Relaxed structures from a DFT study of these cases:
- a 2-atom W cluster on Si(100)-(2×1), with one H on each dimer atom
- a single W adatom on Si(100)-(2×1), with one H on each dimer atom
- a 3-atom W cluster on Si(100)-(2×1), with one H on each dimer atom

They can include metastable forms and reference structures, such as a clean host or a free molecule. Learned potentials proposed many of the starting structures, and made any amorphous part.

A slab (H24Si56W3), relaxed in PBEsol with the first 32 atoms held:
83
Lattice="10.8715 0 0 0 10.8715 0 0 0 28.8" pbc="T T F"
H 0.804 0.807 2.006
H 6.238 0.805 2
H 1.911 1.913 2.006
H 7.349 1.916 2
H 3.522 3.525 2.006
H 8.956 3.523 2
H 4.629 4.631 2.006
H 10.066 4.633 2
H 0.802 6.241 2
H 6.24 6.243 2.006
H 7.347 7.349 2.006
H 1.913 7.351 2
H 3.52 8.959 2
H 8.958 8.961 2.006
H 4.631 10.069 2
H 10.064 10.067 2.006
Si -0.001 0.001 2.928
Si 5.434 0.001 2.928
Si 2.716 2.719 2.928
Si 8.152 2.719 2.928
Si -0.001 5.437 2.928
Si 5.434 5.437 2.928
Si 2.716 8.155 2.928
Si 8.152 8.155 2.928
Si 4.076 1.36 4.287
Si 9.511 1.36 4.287
Si 1.358 4.078 4.287
Si 6.793 4.078 4.287
Si 4.076 6.796 4.287
Si 9.511 6.796 4.287
Si 1.358 9.514 4.287
Si 6.793 9.514 4.287
Si 2.732 -0.001 5.636
Si 10.834 2.755 5.634
Si 2.716 5.426 5.63
Si 8.185 5.404 5.64
Si 5.433 8.168 5.64
Si 10.859 8.153 5.628
Si 8.133 0.021 5.652
Si 5.457 2.699 5.65
Si 1.371 1.408 6.892
Si 4.094 4.079 6.946
Si 6.838 6.812 6.908
Si 9.527 9.541 6.947
Si 1.254 6.695 6.981
Si 4.116 9.556 7.039
Si 6.813 1.38 7.09
Si 9.486 4.05 7.096
Si 0.016 0.083 8.216
Si 2.706 2.729 8.248
Si 5.532 5.417 8.217
Si 2.673 8.09 8.171
Si 8.164 8.167 8.251
Si 5.451 0.04 8.503
Si 10.834 5.39 8.505
Si 8.164 2.7 8.558
Si 4.023 6.651 9.474
Si 1.236 9.472 9.498
Si 3.949 1.407 9.738
Si 9.432 6.867 9.73
Si 6.857 9.447 9.741
Si 9.633 1.251 9.787
Si 1.409 3.969 9.751
Si 6.7 4.148 9.78
W 3.708 9.237 10.14
Si 4.83 3.288 10.927
Si 7.592 6.005 10.918
Si 5.808 7.666 10.87
Si 0.605 2.112 10.984
Si 3.085 5.018 10.994
Si 10.469 8.519 11.005
Si 8.758 10.264 10.957
Si 2.461 0.576 11.424
W 3.584 7.315 11.93
W 1.888 9.028 11.938
H 5.211 2.91 12.333
H 0.176 2.548 12.362
H 7.882 5.731 12.369
H 8.384 10.657 12.36
H 3.118 1.325 12.559
H 2.182 7.611 13.134
H 4.564 7.8 13.266
H 2.363 9.914 13.338

A slab (H24Si56W3), relaxed in rev-vdW-DF2 with the first 32 atoms held:
83
Lattice="10.8715 0 0 0 10.8715 0 0 0 28.8" pbc="T T F"
H 0.804 0.807 2.006
H 6.238 0.805 2
H 1.911 1.913 2.006
H 7.349 1.916 2
H 3.522 3.525 2.006
H 8.956 3.523 2
H 4.629 4.631 2.006
H 10.066 4.633 2
H 0.802 6.241 2
H 6.24 6.243 2.006
H 7.347 7.349 2.006
H 1.913 7.351 2
H 3.52 8.959 2
H 8.958 8.961 2.006
H 4.631 10.069 2
H 10.064 10.067 2.006
Si -0.001 0.001 2.928
Si 5.434 0.001 2.928
Si 2.716 2.719 2.928
Si 8.152 2.719 2.928
Si -0.001 5.437 2.928
Si 5.434 5.437 2.928
Si 2.716 8.155 2.928
Si 8.152 8.155 2.928
Si 4.076 1.36 4.287
Si 9.511 1.36 4.287
Si 1.358 4.078 4.287
Si 6.793 4.078 4.287
Si 4.076 6.796 4.287
Si 9.511 6.796 4.287
Si 1.358 9.514 4.287
Si 6.793 9.514 4.287
Si 2.728 0.002 5.648
Si 2.717 5.426 5.643
Si 10.86 8.154 5.643
Si 8.134 0.021 5.667
Si 5.455 2.701 5.664
Si 10.838 2.75 5.65
Si 8.182 5.407 5.656
Si 5.434 8.166 5.651
Si 1.369 1.401 6.929
Si 6.832 6.811 6.939
Si 4.089 4.076 6.975
Si 1.27 6.708 7.008
Si 9.525 9.54 6.976
Si 6.81 1.379 7.116
Si 9.493 4.055 7.119
Si 4.109 9.55 7.056
Si 2.685 8.09 8.242
Si 0.018 0.073 8.268
Si 2.705 2.726 8.294
Si 5.523 5.417 8.26
Si 8.16 8.167 8.291
Si 5.441 0.035 8.534
Si 10.843 5.402 8.536
Si 8.167 2.702 8.587
Si 4.028 6.65 9.554
Si 1.226 9.448 9.563
Si 9.629 1.253 9.838
Si 3.951 1.409 9.801
Si 1.41 3.979 9.801
Si 6.708 4.15 9.823
Si 9.436 6.869 9.779
Si 6.849 9.448 9.793
W 3.701 9.251 10.256
Si 4.858 3.277 11
Si 7.613 5.99 10.99
Si 5.821 7.672 10.972
Si 8.734 10.282 11.031
Si 0.577 2.145 11.06
Si 3.086 5.006 11.082
Si 10.452 8.516 11.092
Si 2.453 0.616 11.516
W 3.576 7.311 12.037
W 1.873 9.041 12.044
H 0.127 2.6 12.423
H 5.265 2.894 12.394
H 7.92 5.69 12.43
H 8.347 10.688 12.425
H 3.106 1.357 12.654
H 2.149 7.592 13.229
H 4.532 7.76 13.413
H 2.305 9.906 13.481
